Relaxed structures: P4/mbm Mo3B2(110) on Fm-3m MgO(100)

3 cells of Mo3B2(110) on 9 of MgO(100), with [1-11] along [011]; the film is strained by +1.0% and −2.6% in the plane and +0.7% along its normal. The learned potential PET-MAD placed the film on the substrate, for up to three pairs of terminations. DFT then relaxed up to 6 Å on each side of the interface, with the rest of the substrate held and the rest of the film rigid, and the same atoms of each slab alone.

The interface (36 B, 81 Mg, 54 Mo and 81 O atoms), relaxed in r2SCAN+rVV10:
252
Lattice="-8.8772 0 0 -2.9591 -8.8772 0 0 0 44.8" pbc="T T F"
O -10.359 -7.398 6.993
O -7.4 -7.398 6.993
O -4.441 -7.398 6.993
Mg -8.88 -5.918 7.009
Mg -5.921 -5.918 7.009
Mg -2.962 -5.918 7.009
O -7.4 -4.439 6.993
O -4.441 -4.439 6.993
O -1.482 -4.439 6.993
Mg -8.88 -2.959 7.009
Mg -5.921 -2.959 7.009
Mg -2.962 -2.959 7.009
O -7.4 -1.48 6.993
O -4.441 -1.48 6.993
O -1.482 -1.48 6.993
Mg -5.921 0 7.009
Mg -2.962 0 7.009
Mg -0.003 0 7.009
Mg -10.359 -7.398 9.097
Mg -7.4 -7.398 9.097
Mg -4.441 -7.398 9.097
O -8.88 -5.919 9.116
O -5.921 -5.919 9.116
O -2.962 -5.919 9.116
Mg -7.4 -4.439 9.097
Mg -4.441 -4.439 9.097
Mg -1.482 -4.439 9.097
O -8.88 -2.96 9.116
O -5.921 -2.96 9.116
O -2.962 -2.96 9.116
Mg -7.4 -1.48 9.097
Mg -4.441 -1.48 9.097
Mg -1.482 -1.48 9.097
O -5.921 -0.001 9.116
O -2.962 -0.001 9.116
O -0.003 -0.001 9.116
O -10.358 -7.398 11.209
O -7.4 -7.398 11.209
O -4.44 -7.398 11.209
Mg -8.879 -5.918 11.192
Mg -5.92 -5.918 11.192
Mg -2.961 -5.918 11.192
O -7.4 -4.439 11.209
O -4.44 -4.439 11.209
O -1.481 -4.439 11.209
Mg -8.879 -2.959 11.192
Mg -5.92 -2.959 11.192
Mg -2.961 -2.959 11.192
O -7.4 -1.48 11.209
O -4.44 -1.48 11.209
O -1.481 -1.48 11.209
Mg -5.92 0 11.192
Mg -2.961 0 11.192
Mg -0.002 0 11.192
Mg -10.357 -7.398 13.292
Mg -7.398 -7.398 13.292
Mg -4.439 -7.398 13.292
O -8.877 -5.918 13.292
O -5.918 -5.918 13.292
O -2.959 -5.918 13.292
Mg -7.398 -4.439 13.292
Mg -4.439 -4.439 13.292
Mg -1.48 -4.439 13.292
O -8.877 -2.959 13.292
O -5.918 -2.959 13.292
O -2.959 -2.959 13.292
Mg -7.398 -1.48 13.292
Mg -4.439 -1.48 13.292
Mg -1.48 -1.48 13.292
O -5.918 0 13.292
O -2.959 0 13.292
O 0 0 13.292
O -10.357 -7.398 15.384
O -7.398 -7.398 15.384
O -4.439 -7.398 15.384
Mg -8.877 -5.918 15.384
Mg -5.918 -5.918 15.384
Mg -2.959 -5.918 15.384
O -7.398 -4.439 15.384
O -4.439 -4.439 15.384
O -1.48 -4.439 15.384
Mg -8.877 -2.959 15.384
Mg -5.918 -2.959 15.384
Mg -2.959 -2.959 15.384
O -7.398 -1.48 15.384
O -4.439 -1.48 15.384
O -1.48 -1.48 15.384
Mg -5.918 0 15.384
Mg -2.959 0 15.384
Mg 0 0 15.384
Mg -10.357 -7.398 17.476
Mg -7.398 -7.398 17.476
Mg -4.439 -7.398 17.476
O -8.877 -5.918 17.476
O -5.918 -5.918 17.476
O -2.959 -5.918 17.476
Mg -7.398 -4.439 17.476
Mg -4.439 -4.439 17.476
Mg -1.48 -4.439 17.476
O -8.877 -2.959 17.476
O -5.918 -2.959 17.476
O -2.959 -2.959 17.476
Mg -7.398 -1.48 17.476
Mg -4.439 -1.48 17.476
Mg -1.48 -1.48 17.476
O -5.918 0 17.476
O -2.959 0 17.476
O 0 0 17.476
Mg -8.881 -8.875 19.579
Mg -2.957 -8.873 19.578
O -10.358 -7.399 19.577
O -7.399 -7.401 19.576
O -4.442 -7.396 19.576
Mg -8.876 -5.919 19.579
Mg -5.926 -5.922 19.578
Mg -2.949 -5.915 19.578
O -10.353 -4.435 19.577
O -7.393 -4.438 19.578
O -4.435 -4.441 19.576
Mg -8.873 -2.959 19.581
Mg -5.92 -2.964 19.577
Mg -2.95 -2.959 19.575
O -7.397 -1.479 19.577
O -4.439 -1.484 19.575
O -1.48 -1.474 19.577
Mg -2.967 0 19.575
O -2.984 -8.858 21.677
Mg -10.332 -7.386 21.698
Mg -7.45 -7.397 21.702
Mg -4.445 -7.393 21.652
O -8.874 -5.92 21.668
O -5.916 -5.936 21.678
O -2.951 -5.902 21.676
Mg -7.412 -4.453 21.695
Mg -10.299 -4.442 21.696
Mg -4.429 -4.442 21.656
O -8.877 -2.951 21.679
O -5.89 -2.972 21.684
O -2.946 -2.946 21.676
Mg -7.396 -1.477 21.679
Mg -4.464 -1.48 21.661
Mg -1.461 -1.479 21.675
O -5.915 -0.009 21.684
O -2.984 -0.014 21.68
Mg -5.969 -8.843 23.703
Mg -2.921 -5.912 23.742
Mg -2.905 -2.993 23.697
O -7.409 -1.473 23.683
Mg -11.819 -8.828 23.771
O -4.509 -7.396 23.752
O -10.396 -7.347 23.773
Mg -5.939 -5.927 23.753
O -7.345 -4.486 23.752
O -10.28 -4.368 23.843
O -4.343 -4.439 23.761
Mg -5.949 -3.009 23.79
O -7.458 -7.473 23.857
Mg -8.78 -2.942 23.908
O -1.528 -1.435 23.87
O -4.417 -1.541 23.957
Mg -6.025 -0.012 23.959
Mg -8.864 -5.913 24.071
Mo -4.733 -7.378 25.991
Mo -4.021 -4.461 26
Mo -2.867 -1.476 26.021
Mo -7.329 -7.972 26.356
Mo -2.288 -6.784 26.447
Mo -1.413 -3.851 26.362
Mo -5.347 -2.069 26.43
Mo -6.448 -5.053 26.47
Mo -0.403 -0.856 26.47
Mo -9.757 -8.874 27.261
Mo -8.809 -5.915 27.289
Mo -7.843 -2.955 27.252
B -5.354 -8.853 27.614
B -4.363 -5.921 27.644
B -3.381 -2.977 27.614
Mo -3.466 -7.91 28.586
B -8.381 -7.734 28.613
B -10.185 -7.069 28.637
Mo -6.231 -6.881 28.555
Mo -2.503 -4.952 28.551
B -7.427 -4.76 28.639
B -9.227 -4.092 28.61
Mo -5.263 -3.919 28.585
Mo -1.52 -1.992 28.581
B -6.428 -1.818 28.614
B -8.209 -1.141 28.622
Mo -4.25 -0.962 28.571
B -5.351 -8.871 29.544
B -3.38 -2.959 29.542
B -4.365 -5.915 29.556
Mo -8.805 -5.913 30.134
Mo -7.821 -2.953 30.115
Mo -6.824 -0.001 30.119
Mo -7.317 -8.13 30.736
Mo -2.393 -6.659 30.739
Mo -6.337 -5.171 30.74
Mo -1.412 -3.701 30.737
Mo -5.35 -2.211 30.739
Mo -0.418 -0.744 30.74
Mo -4.857 -7.394 31.397
Mo -3.871 -4.435 31.397
Mo -2.884 -1.476 31.397
B -9.297 -7.395 31.91
B -8.31 -4.436 31.91
B -7.324 -1.477 31.91
B -6.239 -8.543 32.876
Mo -11.154 -8.373 32.877
Mo -7.441 -6.417 32.877
B -3.478 -6.246 32.876
B -5.252 -5.584 32.876
Mo -10.168 -5.413 32.877
Mo -6.455 -3.458 32.877
B -2.492 -3.287 32.876
B -4.266 -2.624 32.876
Mo -9.182 -2.454 32.877
Mo -5.468 -0.498 32.877
B -1.505 -0.328 32.876
B -9.297 -7.395 33.829
B -8.31 -4.436 33.829
B -7.324 -1.476 33.829
Mo -4.859 -7.395 34.37
Mo -3.873 -4.436 34.37
Mo -2.886 -1.477 34.37
Mo -7.323 -8.136 35.007
Mo -2.393 -6.655 35.006
Mo -6.336 -5.177 35.007
Mo -1.407 -3.695 35.006
Mo -5.35 -2.218 35.007
Mo -0.42 -0.736 35.006
Mo -9.79 -8.876 35.682
Mo -8.804 -5.917 35.682
Mo -7.817 -2.957 35.682
B -4.365 -5.918 36.119
B -3.379 -2.959 36.119
B -2.393 0 36.119
B -10.146 -7.086 37.046
B -9.159 -4.127 37.046
B -8.173 -1.168 37.046
Mo -3.478 -7.889 37.12
B -8.451 -7.705 37.051
Mo -6.241 -6.906 37.121
Mo -2.492 -4.93 37.12
B -7.464 -4.746 37.051
Mo -5.255 -3.947 37.121
Mo -1.506 -1.971 37.12
B -6.478 -1.786 37.051
Mo -4.268 -0.988 37.121
B -4.365 -5.918 37.839
B -3.379 -2.958 37.839
B -2.393 0.001 37.839

The strained slab of P4/mbm Mo3B2(110) alone (36 B and 54 Mo atoms), relaxed in r2SCAN+rVV10:
90
Lattice="-8.8772 0 0 -2.9591 -8.8772 0 0 0 25.6" pbc="T T F"
Mo -4.838 -7.397 6.924
Mo -3.852 -4.438 6.924
Mo -2.866 -1.479 6.924
Mo -7.302 -8.143 7.269
Mo -2.374 -6.651 7.269
Mo -6.316 -5.184 7.269
Mo -1.387 -3.692 7.269
Mo -5.33 -2.225 7.269
Mo -0.401 -0.733 7.269
Mo -8.783 -5.918 8.065
Mo -7.797 -2.958 8.065
Mo -6.811 0.001 8.065
B -4.345 -5.918 8.536
B -3.359 -2.958 8.536
B -2.372 0.001 8.536
Mo -3.45 -7.909 9.427
B -8.391 -7.726 9.437
B -10.162 -7.068 9.437
Mo -6.226 -6.886 9.427
Mo -2.464 -4.95 9.427
B -7.405 -4.767 9.437
B -9.176 -4.109 9.437
Mo -5.239 -3.926 9.427
Mo -1.478 -1.991 9.427
B -6.418 -1.808 9.437
B -8.189 -1.15 9.437
Mo -4.253 -0.967 9.427
B -4.345 -5.917 10.398
B -3.358 -2.958 10.398
B -2.372 0.001 10.398
Mo -8.783 -5.918 10.949
Mo -7.797 -2.958 10.949
Mo -6.811 0.001 10.949
Mo -7.306 -8.132 11.587
Mo -2.37 -6.662 11.586
Mo -6.319 -5.173 11.587
Mo -1.384 -3.703 11.586
Mo -5.333 -2.214 11.587
Mo -0.398 -0.744 11.586
Mo -4.837 -7.397 12.237
Mo -3.851 -4.438 12.237
Mo -2.865 -1.478 12.237
B -9.277 -7.397 12.75
B -8.291 -4.438 12.75
B -7.304 -1.479 12.75
B -6.219 -8.545 13.715
Mo -11.135 -8.375 13.716
Mo -7.421 -6.419 13.717
B -3.458 -6.249 13.716
B -5.232 -5.586 13.715
Mo -10.148 -5.416 13.716
Mo -6.435 -3.46 13.717
B -2.472 -3.289 13.716
B -4.246 -2.627 13.715
Mo -9.162 -2.457 13.716
Mo -5.449 -0.501 13.717
B -1.486 -0.33 13.716
B -9.277 -7.397 14.669
B -8.291 -4.438 14.669
B -7.304 -1.479 14.669
Mo -4.839 -7.398 15.21
Mo -3.853 -4.439 15.21
Mo -2.867 -1.48 15.21
Mo -7.303 -8.138 15.847
Mo -2.373 -6.657 15.845
Mo -6.317 -5.179 15.847
Mo -1.387 -3.698 15.845
Mo -5.33 -2.22 15.847
Mo -0.401 -0.739 15.845
Mo -8.784 -5.919 16.522
Mo -7.798 -2.96 16.522
Mo -6.811 -0.001 16.522
B -4.346 -5.921 16.958
B -3.359 -2.962 16.958
B -2.373 -0.003 16.958
B -8.431 -7.707 17.89
B -10.126 -7.089 17.885
B -7.445 -4.748 17.89
B -9.14 -4.13 17.885
B -6.458 -1.789 17.89
B -8.153 -1.171 17.885
Mo -3.459 -7.891 17.959
Mo -6.221 -6.909 17.96
Mo -2.473 -4.932 17.959
Mo -5.235 -3.95 17.96
Mo -1.486 -1.973 17.959
Mo -4.249 -0.991 17.96
B -4.346 -5.92 18.679
B -3.359 -2.961 18.679
B -2.373 -0.002 18.679

The interface (36 B, 81 Mg, 54 Mo and 81 O atoms), relaxed in r2SCAN+rVV10:
252
Lattice="-8.8772 0 0 -2.9591 -8.8772 0 0 0 43.2" pbc="T T F"
O -10.359 -7.398 6.526
O -7.4 -7.398 6.526
O -4.441 -7.398 6.526
Mg -8.88 -5.918 6.542
Mg -5.921 -5.918 6.542
Mg -2.962 -5.918 6.542
O -7.4 -4.439 6.526
O -4.441 -4.439 6.526
O -1.482 -4.439 6.526
Mg -8.88 -2.959 6.542
Mg -5.921 -2.959 6.542
Mg -2.962 -2.959 6.542
O -7.4 -1.48 6.526
O -4.441 -1.48 6.526
O -1.482 -1.48 6.526
Mg -5.921 0 6.542
Mg -2.962 0 6.542
Mg -0.003 0 6.542
Mg -10.359 -7.398 8.63
Mg -7.4 -7.398 8.63
Mg -4.441 -7.398 8.63
O -8.88 -5.919 8.649
O -5.921 -5.919 8.649
O -2.962 -5.919 8.649
Mg -7.4 -4.439 8.63
Mg -4.441 -4.439 8.63
Mg -1.482 -4.439 8.63
O -8.88 -2.96 8.649
O -5.921 -2.96 8.649
O -2.962 -2.96 8.649
Mg -7.4 -1.48 8.63
Mg -4.441 -1.48 8.63
Mg -1.482 -1.48 8.63
O -5.921 -0.001 8.649
O -2.962 -0.001 8.649
O -0.003 -0.001 8.649
O -10.358 -7.398 10.742
O -7.4 -7.398 10.742
O -4.44 -7.398 10.742
Mg -8.879 -5.918 10.724
Mg -5.92 -5.918 10.724
Mg -2.961 -5.918 10.724
O -7.4 -4.439 10.742
O -4.44 -4.439 10.742
O -1.481 -4.439 10.742
Mg -8.879 -2.959 10.724
Mg -5.92 -2.959 10.724
Mg -2.961 -2.959 10.724
O -7.4 -1.48 10.742
O -4.44 -1.48 10.742
O -1.481 -1.48 10.742
Mg -5.92 0 10.724
Mg -2.961 0 10.724
Mg -0.002 0 10.724
Mg -10.357 -7.398 12.824
Mg -7.398 -7.398 12.824
Mg -4.439 -7.398 12.824
O -8.877 -5.918 12.824
O -5.918 -5.918 12.824
O -2.959 -5.918 12.824
Mg -7.398 -4.439 12.824
Mg -4.439 -4.439 12.824
Mg -1.48 -4.439 12.824
O -8.877 -2.959 12.824
O -5.918 -2.959 12.824
O -2.959 -2.959 12.824
Mg -7.398 -1.48 12.824
Mg -4.439 -1.48 12.824
Mg -1.48 -1.48 12.824
O -5.918 0 12.824
O -2.959 0 12.824
O 0 0 12.824
O -10.357 -7.398 14.917
O -7.398 -7.398 14.917
O -4.439 -7.398 14.917
Mg -8.877 -5.918 14.917
Mg -5.918 -5.918 14.917
Mg -2.959 -5.918 14.917
O -7.398 -4.439 14.917
O -4.439 -4.439 14.917
O -1.48 -4.439 14.917
Mg -8.877 -2.959 14.917
Mg -5.918 -2.959 14.917
Mg -2.959 -2.959 14.917
O -7.398 -1.48 14.917
O -4.439 -1.48 14.917
O -1.48 -1.48 14.917
Mg -5.918 0 14.917
Mg -2.959 0 14.917
Mg 0 0 14.917
Mg -10.357 -7.398 17.009
Mg -7.398 -7.398 17.009
Mg -4.439 -7.398 17.009
O -8.877 -5.918 17.009
O -5.918 -5.918 17.009
O -2.959 -5.918 17.009
Mg -7.398 -4.439 17.009
Mg -4.439 -4.439 17.009
Mg -1.48 -4.439 17.009
O -8.877 -2.959 17.009
O -5.918 -2.959 17.009
O -2.959 -2.959 17.009
Mg -7.398 -1.48 17.009
Mg -4.439 -1.48 17.009
Mg -1.48 -1.48 17.009
O -5.918 0 17.009
O -2.959 0 17.009
O 0 0 17.009
Mg -5.918 -8.873 19.111
O -10.364 -7.405 19.106
O -7.391 -7.401 19.106
O -4.439 -7.406 19.108
Mg -8.877 -5.919 19.111
Mg -5.92 -5.921 19.114
Mg -2.958 -5.922 19.107
O -7.398 -4.439 19.109
O -4.44 -4.443 19.101
O -1.479 -4.435 19.101
Mg -8.875 -2.956 19.114
Mg -5.919 -2.958 19.111
Mg -2.96 -2.956 19.107
O -7.404 -1.476 19.107
O -4.432 -1.473 19.107
O -1.479 -1.472 19.108
Mg -8.878 -0.005 19.111
Mg -5.918 0 19.11
Mg -10.371 -7.392 21.209
Mg -7.402 -7.389 21.213
Mg -4.425 -7.393 21.199
O -5.918 -5.951 21.233
O -8.867 -5.913 21.183
O -2.972 -5.946 21.191
Mg -4.428 -4.451 21.189
Mg -7.398 -4.439 21.214
Mg -1.49 -4.427 21.189
O -5.928 -2.965 21.183
O -8.878 -2.927 21.233
O -2.947 -2.932 21.191
Mg -7.394 -1.489 21.213
Mg -4.425 -1.485 21.209
Mg -1.494 -1.485 21.199
O -5.918 0 21.18
O -5.885 -8.854 21.27
O -0.034 -0.024 21.271
O -4.46 -4.466 23.171
O -10.336 -4.412 23.171
O -10.371 -7.409 23.252
O -7.462 -7.386 23.318
Mg -8.922 -5.896 23.285
O -7.398 -4.439 23.34
Mg -5.874 -2.982 23.285
O -7.334 -1.492 23.319
O -4.425 -1.469 23.253
Mg -5.918 0 23.253
Mg -6.017 -8.842 23.408
Mg -5.923 -5.863 23.401
Mg -2.883 -5.85 23.419
Mg -8.873 -3.015 23.401
Mg -3.035 -3.028 23.419
Mg -8.779 -0.036 23.408
O -4.37 -7.426 23.557
O -1.55 -1.453 23.557
B -4.156 -7.42 25.072
B -1.764 -1.46 25.072
B -2.962 -4.441 25.484
Mo -7.4 -4.44 25.646
Mo -8.303 -7.392 25.736
Mo -6.499 -1.487 25.735
Mo -10.861 -8.071 26.09
Mo -9.857 -5.132 26.141
Mo -4.944 -3.747 26.142
Mo -3.94 -0.81 26.088
Mo -5.933 -6.656 26.238
Mo -8.867 -2.224 26.238
Mo -3.46 -5.963 26.881
Mo -2.464 -2.917 26.88
Mo -1.483 -0.001 26.858
B -7.911 -5.885 27.39
B -6.889 -2.994 27.39
B -5.921 -0.002 27.37
Mo -7.015 -7.921 28.327
B -3.044 -7.758 28.323
Mo -9.782 -6.888 28.288
Mo -6.01 -4.954 28.338
B -2.072 -4.767 28.346
B -3.851 -4.114 28.346
Mo -8.791 -3.926 28.338
Mo -5.018 -1.991 28.287
B -2.88 -1.123 28.322
Mo -7.786 -0.959 28.328
B -4.844 -7.076 28.355
B -1.08 -1.804 28.355
B -7.897 -5.927 29.284
B -6.904 -2.953 29.284
B -5.921 -0.001 29.27
Mo -3.454 -5.929 29.794
Mo -2.469 -2.951 29.794
Mo -1.482 -0.001 29.792
Mo -10.846 -8.136 30.475
Mo -5.927 -6.669 30.482
Mo -9.869 -5.18 30.475
Mo -4.932 -3.7 30.475
Mo -8.874 -2.211 30.482
Mo -3.955 -0.744 30.474
Mo -8.386 -7.399 31.12
Mo -7.4 -4.44 31.12
Mo -6.413 -1.481 31.12
B -3.949 -7.4 31.633
B -2.963 -4.441 31.633
B -1.976 -1.481 31.633
B -9.763 -8.549 32.596
Mo -5.807 -8.38 32.573
Mo -10.97 -6.417 32.574
B -7.011 -6.249 32.596
B -8.777 -5.59 32.596
Mo -4.821 -5.421 32.573
Mo -9.984 -3.457 32.574
B -6.025 -3.29 32.596
B -7.791 -2.631 32.596
Mo -3.834 -2.462 32.573
Mo -8.997 -0.498 32.574
B -5.039 -0.331 32.596
B -3.948 -7.399 33.554
B -2.962 -4.44 33.554
B -1.975 -1.481 33.554
Mo -8.388 -7.4 34.06
Mo -7.402 -4.441 34.06
Mo -6.416 -1.482 34.06
Mo -10.826 -8.143 34.741
Mo -5.947 -6.656 34.738
Mo -9.84 -5.184 34.741
Mo -4.961 -3.697 34.738
Mo -8.854 -2.225 34.741
Mo -3.974 -0.738 34.738
Mo -3.456 -5.92 35.393
Mo -2.47 -2.961 35.393
Mo -1.483 -0.002 35.393
B -7.896 -5.921 35.996
B -6.91 -2.962 35.996
B -5.924 -0.002 35.996
Mo -6.927 -7.956 36.706
Mo -9.851 -6.845 36.711
Mo -5.941 -4.997 36.706
Mo -8.864 -3.886 36.711
Mo -4.955 -2.038 36.706
Mo -7.878 -0.927 36.711
B -3.075 -7.721 36.768
B -4.826 -7.079 36.764
B -2.088 -4.762 36.768
B -3.839 -4.12 36.764
B -1.102 -1.803 36.768
B -2.853 -1.161 36.764

The strained slab of P4/mbm Mo3B2(110) alone (36 B and 54 Mo atoms), relaxed in r2SCAN+rVV10:
90
Lattice="-8.8772 0 0 -2.9591 -8.8772 0 0 0 25.6" pbc="T T F"
B -3.951 -7.402 7.078
B -2.965 -4.443 7.078
B -1.979 -1.484 7.078
Mo -8.39 -7.402 7.495
Mo -7.404 -4.443 7.495
Mo -6.417 -1.484 7.495
Mo -10.878 -8.143 7.793
Mo -5.902 -6.661 7.793
Mo -9.891 -5.184 7.793
Mo -4.915 -3.702 7.793
Mo -8.905 -2.225 7.793
Mo -3.929 -0.743 7.793
Mo -3.458 -5.923 8.666
Mo -2.471 -2.963 8.666
Mo -1.485 -0.004 8.666
B -7.897 -5.922 9.105
B -6.91 -2.963 9.105
B -5.924 -0.004 9.105
Mo -7.002 -7.908 10.02
Mo -9.778 -6.896 10.02
Mo -6.016 -4.949 10.02
Mo -8.791 -3.937 10.02
Mo -5.029 -1.99 10.02
Mo -7.805 -0.978 10.02
B -3.041 -7.74 10.064
B -4.861 -7.064 10.064
B -2.055 -4.781 10.064
B -3.875 -4.105 10.064
B -1.068 -1.822 10.064
B -2.888 -1.146 10.064
B -7.897 -5.922 10.973
B -6.91 -2.963 10.973
B -5.924 -0.004 10.973
Mo -3.458 -5.922 11.521
Mo -2.472 -2.963 11.521
Mo -1.485 -0.004 11.521
Mo -10.852 -8.142 12.193
Mo -5.928 -6.661 12.192
Mo -9.866 -5.183 12.193
Mo -4.941 -3.702 12.192
Mo -8.879 -2.224 12.193
Mo -3.955 -0.743 12.192
Mo -8.389 -7.401 12.836
Mo -7.403 -4.442 12.836
Mo -6.416 -1.483 12.836
B -3.952 -7.402 13.349
B -2.965 -4.443 13.349
B -1.979 -1.484 13.349
B -9.766 -8.552 14.312
Mo -5.81 -8.383 14.288
Mo -10.973 -6.419 14.289
B -7.014 -6.252 14.312
B -8.78 -5.593 14.312
Mo -4.824 -5.423 14.288
Mo -9.986 -3.46 14.289
B -6.028 -3.293 14.312
B -7.794 -2.634 14.312
Mo -3.837 -2.464 14.288
Mo -9 -0.501 14.289
B -5.042 -0.334 14.312
B -3.951 -7.402 15.269
B -2.964 -4.443 15.269
B -1.978 -1.484 15.269
Mo -8.391 -7.402 15.776
Mo -7.405 -4.443 15.776
Mo -6.418 -1.484 15.776
Mo -10.829 -8.145 16.457
Mo -5.95 -6.658 16.454
Mo -9.843 -5.186 16.457
Mo -4.963 -3.699 16.454
Mo -8.857 -2.227 16.457
Mo -3.977 -0.74 16.454
Mo -3.459 -5.923 17.108
Mo -2.473 -2.964 17.108
Mo -1.486 -0.005 17.108
B -7.899 -5.923 17.712
B -6.913 -2.964 17.712
B -5.926 -0.005 17.712
Mo -6.93 -7.959 18.422
Mo -9.854 -6.848 18.427
Mo -5.944 -5 18.422
Mo -8.867 -3.889 18.427
Mo -4.957 -2.041 18.422
Mo -7.881 -0.93 18.427
B -3.078 -7.723 18.484
B -4.829 -7.082 18.48
B -2.091 -4.764 18.484
B -3.842 -4.123 18.48
B -1.105 -1.805 18.484
B -2.856 -1.164 18.48
